Relaxed structures from a DFT study of atomic Si on the Al-terminated RuAl(100) surface; 1.4 Si atoms/nm²

They can include metastable forms, forms that only their symmetry keeps from distorting, and reference structures, such as a clean host or a free molecule. Many lattices were held, and may come from another functional. Learned potentials proposed many of the starting structures, and made any amorphous part.

A slab (40 Al, 32 Ru and 1 Si atoms), relaxed in rev-vdW-DF2 with the first 24 atoms held:
73
Lattice="8.4615 0 0 0 8.4615 0 0 0 25.5" pbc="T T F"
Al 0 0 5.5
Al 4.231 0 5.5
Al 2.115 2.115 5.5
Al 6.346 2.115 5.5
Al 0 4.231 5.5
Al 4.231 4.231 5.5
Al 2.115 6.346 5.5
Al 6.346 6.346 5.5
Ru 2.115 0 6.996
Ru 6.346 0 6.996
Ru 0 2.115 6.996
Ru 4.231 2.115 6.996
Ru 2.115 4.231 6.996
Ru 6.346 4.231 6.996
Ru 0 6.346 6.996
Ru 4.231 6.346 6.996
Al 0 0 8.492
Al 4.231 0 8.492
Al 2.115 2.115 8.492
Al 6.346 2.115 8.492
Al 0 4.231 8.492
Al 4.231 4.231 8.492
Al 2.115 6.346 8.492
Al 6.346 6.346 8.492
Ru 2.115 -0.001 9.987
Ru 6.347 -0.001 9.987
Ru 0 2.115 9.986
Ru 4.231 2.115 9.981
Ru 2.115 4.231 9.987
Ru 6.347 4.231 9.987
Ru 0 6.346 9.988
Ru 4.231 6.346 9.986
Al 4.231 0.002 11.474
Al 2.118 2.115 11.474
Al 6.344 2.115 11.474
Al 0 4.233 11.478
Al 4.231 4.228 11.474
Al 2.113 6.346 11.478
Al 6.349 6.346 11.479
Al 0 8.459 11.479
Ru 2.118 0.002 12.967
Ru 6.343 0.003 12.967
Ru 0 2.115 12.962
Ru 4.231 2.116 12.964
Ru 2.118 4.228 12.966
Ru 6.344 4.228 12.967
Ru 0.001 6.346 12.979
Ru 4.231 6.346 12.962
Al 0 0.009 14.456
Al 2.091 2.115 14.461
Al 6.371 2.115 14.461
Al 0 4.22 14.456
Al 4.231 4.255 14.46
Al 2.126 6.346 14.456
Al 6.337 6.346 14.456
Al 4.231 8.437 14.461
Ru 4.231 2.115 15.891
Ru 2.121 0.004 15.983
Ru 6.341 0.005 15.984
Ru 2.122 4.224 15.982
Ru 6.342 4.225 15.983
Ru 0.001 6.345 16.02
Ru 0 2.114 16.07
Ru 4.232 6.346 16.07
Al 0.001 0.001 17.271
Al 0.002 4.226 17.27
Al 2.12 6.344 17.27
Al 6.345 6.345 17.271
Al 4.231 0.051 17.371
Al 2.167 2.115 17.371
Al 6.295 2.115 17.371
Al 4.231 4.179 17.371
Si 4.231 2.115 18.882

A slab (40 Al, 32 Ru and 1 Si atoms), relaxed in rev-vdW-DF2 with the first 24 atoms held:
73
Lattice="8.4615 0 0 0 8.4615 0 0 0 25.5" pbc="T T F"
Al 0 0 5.5
Al 4.231 0 5.5
Al 2.115 2.115 5.5
Al 6.346 2.115 5.5
Al 0 4.231 5.5
Al 4.231 4.231 5.5
Al 2.115 6.346 5.5
Al 6.346 6.346 5.5
Ru 2.115 0 6.996
Ru 6.346 0 6.996
Ru 0 2.115 6.996
Ru 4.231 2.115 6.996
Ru 2.115 4.231 6.996
Ru 6.346 4.231 6.996
Ru 0 6.346 6.996
Ru 4.231 6.346 6.996
Al 0 0 8.492
Al 4.231 0 8.492
Al 2.115 2.115 8.492
Al 6.346 2.115 8.492
Al 0 4.231 8.492
Al 4.231 4.231 8.492
Al 2.115 6.346 8.492
Al 6.346 6.346 8.492
Ru 2.115 0 9.978
Ru 6.346 0 9.988
Ru 4.232 2.117 9.989
Ru 8.46 2.117 9.989
Ru 2.115 4.231 9.99
Ru 6.346 4.23 9.991
Ru 4.232 6.345 9.989
Ru 8.46 6.345 9.99
Al 0.02 0.002 11.474
Al 4.21 0.001 11.474
Al 2.115 2.095 11.474
Al 6.345 2.142 11.48
Al 4.259 4.232 11.479
Al 8.431 4.232 11.479
Al 6.345 6.315 11.477
Al 2.115 6.368 11.476
Ru 2.114 4.232 12.904
Ru 6.345 8.454 12.903
Ru 2.115 0.002 12.993
Ru -0.001 2.119 12.988
Ru 4.228 2.119 12.987
Ru 4.232 6.347 12.989
Ru 8.458 6.348 12.988
Ru 6.345 4.23 13.141
Al 4.25 0.002 14.445
Al 8.439 0.002 14.445
Al 6.345 1.941 14.388
Al 2.114 2.14 14.445
Al 0.162 4.238 14.397
Al 4.067 4.236 14.399
Al 2.114 6.329 14.446
Al 6.344 6.498 14.408
Si 6.346 4.193 15.545
Ru 2.113 0.007 15.948
Ru 6.344 0.002 16.041
Ru 2.113 4.233 16.042
Ru 4.335 2.222 16.092
Ru 8.351 2.225 16.094
Ru 4.325 6.25 16.098
Ru 8.365 6.251 16.096
Al 0.039 0.006 17.241
Al 4.188 0.005 17.242
Al 2.113 2.08 17.238
Al 2.114 6.392 17.243
Al 6.343 1.846 17.631
Al 0.268 4.239 17.625
Al 3.959 4.235 17.623
Al 6.345 6.618 17.617
Ru 6.344 4.235 17.733

A slab (40 Al, 32 Ru and 1 Si atoms), relaxed in rev-vdW-DF2 with the first 24 atoms held:
73
Lattice="8.4615 0 0 0 8.4615 0 0 0 25.5" pbc="T T F"
Al 0 0 5.5
Al 4.231 0 5.5
Al 2.115 2.115 5.5
Al 6.346 2.115 5.5
Al 0 4.231 5.5
Al 4.231 4.231 5.5
Al 2.115 6.346 5.5
Al 6.346 6.346 5.5
Ru 2.115 0 6.996
Ru 6.346 0 6.996
Ru 0 2.115 6.996
Ru 4.231 2.115 6.996
Ru 2.115 4.231 6.996
Ru 6.346 4.231 6.996
Ru 0 6.346 6.996
Ru 4.231 6.346 6.996
Al 0 0 8.492
Al 4.231 0 8.492
Al 2.115 2.115 8.492
Al 6.346 2.115 8.492
Al 0 4.231 8.492
Al 4.231 4.231 8.492
Al 2.115 6.346 8.492
Al 6.346 6.346 8.492
Ru 2.114 0.001 9.99
Ru 6.347 0.001 9.99
Ru 0 2.115 9.991
Ru 4.231 2.115 9.989
Ru 2.114 4.23 9.99
Ru 6.347 4.23 9.99
Ru 0 6.346 9.989
Ru 4.231 6.346 9.978
Al 0 0.029 11.479
Al 2.087 2.116 11.479
Al 6.376 2.115 11.478
Al 0 4.201 11.479
Al 4.231 4.252 11.475
Al 2.136 6.346 11.474
Al 6.325 6.346 11.475
Al 4.231 8.441 11.474
Ru 4.232 2.115 12.904
Ru 0 6.346 12.904
Ru 2.114 0.001 12.988
Ru 6.348 0.001 12.988
Ru 2.114 4.23 12.988
Ru 6.348 4.23 12.988
Ru 4.231 6.346 12.993
Ru 0.001 2.115 13.14
Al 4.231 0.021 14.445
Al 2.28 2.116 14.397
Al 6.185 2.116 14.398
Al 4.231 4.209 14.444
Al 0 4.394 14.398
Al 2.094 6.346 14.445
Al 6.368 6.346 14.444
Al 0 8.298 14.397
Si 0.004 2.115 15.543
Ru 4.231 6.346 15.946
Ru 4.231 2.115 16.041
Ru 0 6.346 16.041
Ru 2.013 0.103 16.096
Ru 6.449 0.103 16.096
Ru 2.013 4.128 16.096
Ru 6.449 4.129 16.096
Al 4.231 4.272 17.24
Al 2.156 6.346 17.24
Al 6.305 6.346 17.24
Al 4.231 8.421 17.24
Al 2.387 2.116 17.625
Al 6.077 2.116 17.624
Al 0 4.502 17.625
Al 0 8.191 17.624
Ru 0.001 2.116 17.732

A slab (40 Al, 32 Ru and 1 Si atoms), relaxed in rev-vdW-DF2 with the first 24 atoms held:
73
Lattice="8.4615 0 0 0 8.4615 0 0 0 25.5" pbc="T T F"
Al 0 0 5.5
Al 4.231 0 5.5
Al 2.115 2.115 5.5
Al 6.346 2.115 5.5
Al 0 4.231 5.5
Al 4.231 4.231 5.5
Al 2.115 6.346 5.5
Al 6.346 6.346 5.5
Ru 2.115 0 6.996
Ru 6.346 0 6.996
Ru 0 2.115 6.996
Ru 4.231 2.115 6.996
Ru 2.115 4.231 6.996
Ru 6.346 4.231 6.996
Ru 0 6.346 6.996
Ru 4.231 6.346 6.996
Al 0 0 8.492
Al 4.231 0 8.492
Al 2.115 2.115 8.492
Al 6.346 2.115 8.492
Al 0 4.231 8.492
Al 4.231 4.231 8.492
Al 2.115 6.346 8.492
Al 6.346 6.346 8.492
Ru 6.348 0.002 9.99
Ru 4.235 2.116 9.99
Ru 8.46 2.116 9.982
Ru 2.113 4.232 9.989
Ru 6.348 4.229 9.99
Ru 0 6.346 9.991
Ru 4.23 6.346 9.979
Ru 2.113 8.46 9.989
Al 2.092 2.115 11.448
Al 0.005 0.034 11.482
Al 6.38 2.116 11.481
Al 0.005 4.197 11.483
Al 4.224 4.245 11.476
Al 2.135 6.346 11.478
Al 6.325 6.346 11.473
Al 4.223 8.448 11.476
Ru 4.209 2.116 12.931
Ru 0.005 6.347 12.9
Ru 2.111 0.04 13.012
Ru 6.346 0.009 12.976
Ru 2.111 4.191 13.012
Ru 6.346 4.222 12.977
Ru 4.222 6.347 12.986
Ru 0.041 2.116 13.154
Si 2.281 2.115 14.346
Al 4.25 0.001 14.431
Al 6.217 2.115 14.393
Al 4.25 4.231 14.431
Al 8.43 4.388 14.389
Al 2.091 6.346 14.422
Al 6.361 6.347 14.428
Al 8.429 8.305 14.39
Al 0.052 2.117 15.713
Ru 4.224 6.347 15.946
Ru 2.018 0.127 16.031
Ru 4.185 2.116 15.98
Ru 2.018 4.105 16.031
Ru 0.001 6.347 16.031
Ru 6.415 0.084 16.094
Ru 6.416 4.147 16.093
Al 4.207 4.26 17.23
Al 2.149 6.347 17.211
Al 6.303 6.346 17.243
Al 4.206 8.433 17.23
Al 2.346 2.116 17.617
Al 6.087 2.115 17.551
Al 0.009 4.46 17.563
Al 0.009 8.234 17.563
Ru 8.445 2.116 18.018
